Relaxed structures from a DFT study of Ir(EtCp)(chd) adsorbed on Ir(211)

They can include metastable forms and reference structures, such as a clean host or a free molecule. Learned potentials proposed many of the starting structures, and made any amorphous part.

A slab (C13H17Ir121), relaxed in rev-vdW-DF2 with the first 60 atoms held:
151
Lattice="13.643 0 0 -2.7286 13.3674 0 0 0 27.5" pbc="T T F"
Ir 6.822 0 6
Ir -0.273 1.337 6
Ir 6.276 2.674 6
Ir -0.819 4.01 6
Ir 5.73 5.347 6
Ir -1.364 6.684 6
Ir 5.184 8.02 6
Ir -1.91 9.357 6
Ir 4.639 10.694 6
Ir -2.456 12.031 6
Ir 2.183 0.446 6.788
Ir 8.732 1.782 6.788
Ir 1.637 3.119 6.788
Ir 8.186 4.456 6.788
Ir 1.091 5.792 6.788
Ir 7.64 7.129 6.788
Ir 0.546 8.466 6.788
Ir 7.094 9.803 6.788
Ir 0 11.139 6.788
Ir 6.549 12.476 6.788
Ir 11.187 0.891 7.575
Ir 4.093 2.228 7.575
Ir 10.642 3.565 7.575
Ir 3.547 4.901 7.575
Ir 10.096 6.238 7.575
Ir 3.002 7.575 7.575
Ir 9.55 8.912 7.575
Ir 2.456 10.248 7.575
Ir 9.004 11.585 7.575
Ir 1.91 12.922 7.575
Ir 0 0 8.363
Ir 6.549 1.337 8.363
Ir -0.546 2.674 8.363
Ir 6.003 4.01 8.363
Ir -1.091 5.347 8.363
Ir 5.457 6.684 8.363
Ir -1.637 8.02 8.363
Ir 4.912 9.357 8.363
Ir -2.183 10.694 8.363
Ir 4.366 12.031 8.363
Ir 9.004 0.446 9.151
Ir 1.91 1.782 9.151
Ir 8.459 3.119 9.151
Ir 1.364 4.456 9.151
Ir 7.913 5.792 9.151
Ir 0.819 7.129 9.151
Ir 7.367 8.466 9.151
Ir 0.273 9.803 9.151
Ir 6.822 11.139 9.151
Ir -0.273 12.476 9.151
Ir 4.366 0.891 9.938
Ir 10.914 2.228 9.938
Ir 3.82 3.565 9.938
Ir 10.369 4.901 9.938
Ir 3.274 6.238 9.938
Ir 9.823 7.575 9.938
Ir 2.729 8.912 9.938
Ir 9.277 10.248 9.938
Ir 2.183 11.585 9.938
Ir 8.732 12.922 9.938
Ir 13.345 1.332 10.722
Ir 6.247 2.669 10.712
Ir 12.8 4.01 10.721
Ir 5.703 5.341 10.712
Ir 12.252 6.685 10.726
Ir 5.164 8.007 10.7
Ir 11.707 9.358 10.73
Ir 4.614 10.68 10.726
Ir 11.17 12.027 10.72
Ir 4.067 13.366 10.717
Ir 2.147 0.438 11.459
Ir 8.698 1.78 11.451
Ir 1.6 3.115 11.459
Ir 8.152 4.457 11.45
Ir 1.057 5.797 11.462
Ir 7.608 7.122 11.457
Ir 0.513 8.466 11.465
Ir 7.059 9.793 11.477
Ir -0.032 11.135 11.463
Ir 6.512 12.456 11.47
Ir 2.449 10.254 12.249
Ir 11.198 0.888 12.259
Ir 4.096 2.215 12.285
Ir 10.646 3.583 12.256
Ir 3.549 4.898 12.262
Ir 10.096 6.271 12.275
Ir 3.004 7.596 12.268
Ir 9.548 8.927 12.302
Ir 9.011 11.574 12.278
Ir 1.911 12.913 12.271
Ir 6.552 1.341 13.117
Ir 13.092 2.679 13.145
Ir 5.993 4.005 13.136
Ir 12.536 5.354 13.144
Ir 5.436 6.672 13.105
Ir 11.999 8.032 13.134
Ir -2.183 10.691 13.145
Ir 4.361 12.042 13.144
Ir 10.905 13.363 13.144
Ir 4.909 9.339 13.167
Ir 8.983 0.488 13.781
Ir 1.88 1.78 13.78
Ir 8.433 3.121 13.778
Ir 1.338 4.469 13.782
Ir 7.887 5.758 13.762
Ir 0.804 7.14 13.794
Ir 7.322 8.426 13.792
Ir 0.293 9.811 13.803
Ir 6.772 11.197 13.793
Ir -0.316 12.475 13.785
Ir 4.272 0.901 14.513
Ir 10.816 2.233 14.498
Ir 3.702 3.557 14.506
Ir 10.268 4.879 14.503
Ir 3.175 6.217 14.504
Ir 2.698 8.895 14.537
Ir 8.627 12.962 14.496
Ir 9.669 7.541 14.603
Ir 9.111 10.281 14.602
Ir 2.125 11.595 14.564
Ir 4.69 10.569 15.467
C 7.018 8.269 15.882
H 6.329 7.444 16.102
H 4.661 13.336 16.231
C 8.468 8.06 16.319
H -1.774 9.335 16.259
H 5.008 0.264 16.416
C 6.579 9.638 16.369
C 7.912 10.373 16.447
C 2.595 12.534 16.398
C 4.077 12.463 16.537
C 8.988 9.422 16.637
H 7.963 11.355 16.927
H 8.661 7.252 17.044
H 1.888 9.666 17.003
H 11.298 7.86 17.07
C 11.453 8.945 17.201
H 0.781 11.784 17.344
H 6.219 9.534 17.411
C 4.668 11.498 17.401
C 3.905 10.283 17.516
C 1.867 11.79 17.521
C 10.154 9.664 17.563
H 10.333 10.75 17.624
C 2.4 10.361 17.696
H 5.66 11.647 17.83
H -1.437 9.079 17.992
H 4.378 9.432 18.015
H 2.044 12.35 18.46
H 9.828 9.344 18.573
H 2.159 10.006 18.715

A slab (C13H17Ir121), relaxed in rev-vdW-DF2 with the first 60 atoms held:
151
Lattice="13.643 0 0 -2.7286 13.3674 0 0 0 27.5" pbc="T T F"
Ir 6.822 0 6
Ir -0.273 1.337 6
Ir 6.276 2.674 6
Ir -0.819 4.01 6
Ir 5.73 5.347 6
Ir -1.364 6.684 6
Ir 5.184 8.02 6
Ir -1.91 9.357 6
Ir 4.639 10.694 6
Ir -2.456 12.031 6
Ir 2.183 0.446 6.788
Ir 8.732 1.782 6.788
Ir 1.637 3.119 6.788
Ir 8.186 4.456 6.788
Ir 1.091 5.792 6.788
Ir 7.64 7.129 6.788
Ir 0.546 8.466 6.788
Ir 7.094 9.803 6.788
Ir 0 11.139 6.788
Ir 6.549 12.476 6.788
Ir 11.187 0.891 7.575
Ir 4.093 2.228 7.575
Ir 10.642 3.565 7.575
Ir 3.547 4.901 7.575
Ir 10.096 6.238 7.575
Ir 3.002 7.575 7.575
Ir 9.55 8.912 7.575
Ir 2.456 10.248 7.575
Ir 9.004 11.585 7.575
Ir 1.91 12.922 7.575
Ir 0 0 8.363
Ir 6.549 1.337 8.363
Ir -0.546 2.674 8.363
Ir 6.003 4.01 8.363
Ir -1.091 5.347 8.363
Ir 5.457 6.684 8.363
Ir -1.637 8.02 8.363
Ir 4.912 9.357 8.363
Ir -2.183 10.694 8.363
Ir 4.366 12.031 8.363
Ir 9.004 0.446 9.151
Ir 1.91 1.782 9.151
Ir 8.459 3.119 9.151
Ir 1.364 4.456 9.151
Ir 7.913 5.792 9.151
Ir 0.819 7.129 9.151
Ir 7.367 8.466 9.151
Ir 0.273 9.803 9.151
Ir 6.822 11.139 9.151
Ir -0.273 12.476 9.151
Ir 4.366 0.891 9.938
Ir 10.914 2.228 9.938
Ir 3.82 3.565 9.938
Ir 10.369 4.901 9.938
Ir 3.274 6.238 9.938
Ir 9.823 7.575 9.938
Ir 2.729 8.912 9.938
Ir 9.277 10.248 9.938
Ir 2.183 11.585 9.938
Ir 8.732 12.922 9.938
Ir 13.346 1.328 10.716
Ir 6.25 2.669 10.723
Ir 12.796 4.015 10.724
Ir 5.715 5.343 10.721
Ir 12.255 6.689 10.7
Ir 5.165 8.011 10.727
Ir 11.705 9.354 10.712
Ir 4.612 10.686 10.727
Ir 11.159 12.024 10.711
Ir 4.067 13.363 10.725
Ir -0.03 11.128 11.45
Ir 2.15 0.436 11.45
Ir 8.699 1.775 11.461
Ir 1.593 3.125 11.468
Ir 8.156 4.445 11.462
Ir 1.055 5.788 11.476
Ir 7.613 7.115 11.463
Ir 0.513 8.462 11.456
Ir 7.058 9.792 11.461
Ir 6.511 12.468 11.459
Ir 10.637 3.558 12.248
Ir 11.184 0.9 12.27
Ir 4.103 2.237 12.26
Ir 3.553 4.916 12.283
Ir 10.107 6.222 12.267
Ir 3.004 7.559 12.296
Ir 9.549 8.918 12.265
Ir 2.468 10.219 12.28
Ir 8.999 11.6 12.286
Ir 1.919 12.91 12.256
Ir 0.004 0 13.116
Ir 13.098 2.664 13.141
Ir 6.01 4.016 13.145
Ir 5.44 6.685 13.132
Ir 11.98 8.025 13.102
Ir 4.897 9.342 13.144
Ir 11.446 10.698 13.135
Ir 6.556 1.34 13.155
Ir 12.541 5.363 13.164
Ir 4.354 12.017 13.151
Ir 8.963 0.431 13.781
Ir 1.91 1.737 13.779
Ir 8.476 3.119 13.799
Ir 1.343 4.385 13.79
Ir 7.904 5.78 13.794
Ir 0.757 7.149 13.785
Ir 7.354 8.448 13.787
Ir 0.23 9.83 13.76
Ir 6.791 11.13 13.783
Ir -0.298 12.467 13.779
Ir 4.279 0.853 14.497
Ir 3.74 3.487 14.496
Ir 10.334 4.907 14.536
Ir 9.725 7.557 14.506
Ir 9.167 10.215 14.508
Ir 2.078 11.575 14.502
Ir 8.651 12.878 14.514
Ir 10.867 2.2 14.563
Ir 3.13 6.14 14.603
Ir 2.567 8.879 14.595
Ir -0.818 4.142 15.462
C 0.383 7.186 15.866
H -0.593 7.645 16.071
H 0.257 1.588 16.209
C 1.598 8.001 16.33
H 11.83 0.373 16.401
C 11.684 1.508 16.386
C 0.548 5.762 16.363
C 13.019 2.159 16.521
C 2.069 5.642 16.45
C 2.639 6.966 16.586
H 9.905 3.859 17.017
H 2.518 4.784 16.959
H 0.636 9.802 17.005
H 3.527 7.187 17.183
H 9.729 1.473 17.348
C -0.457 3.274 17.391
H 0.17 5.707 17.402
C 1.359 9.066 17.394
C 10.729 1.897 17.518
C 12.005 4.087 17.516
H 2.296 9.616 17.584
C 10.655 3.42 17.702
H 0.516 3.528 17.814
H 12.105 5.054 18.019
H 11.122 1.449 18.451
H -0.134 7.965 18.555
H 10.3 3.644 18.724
C 0.835 8.464 18.707
H 1.539 7.725 19.12
H 0.691 9.252 19.46
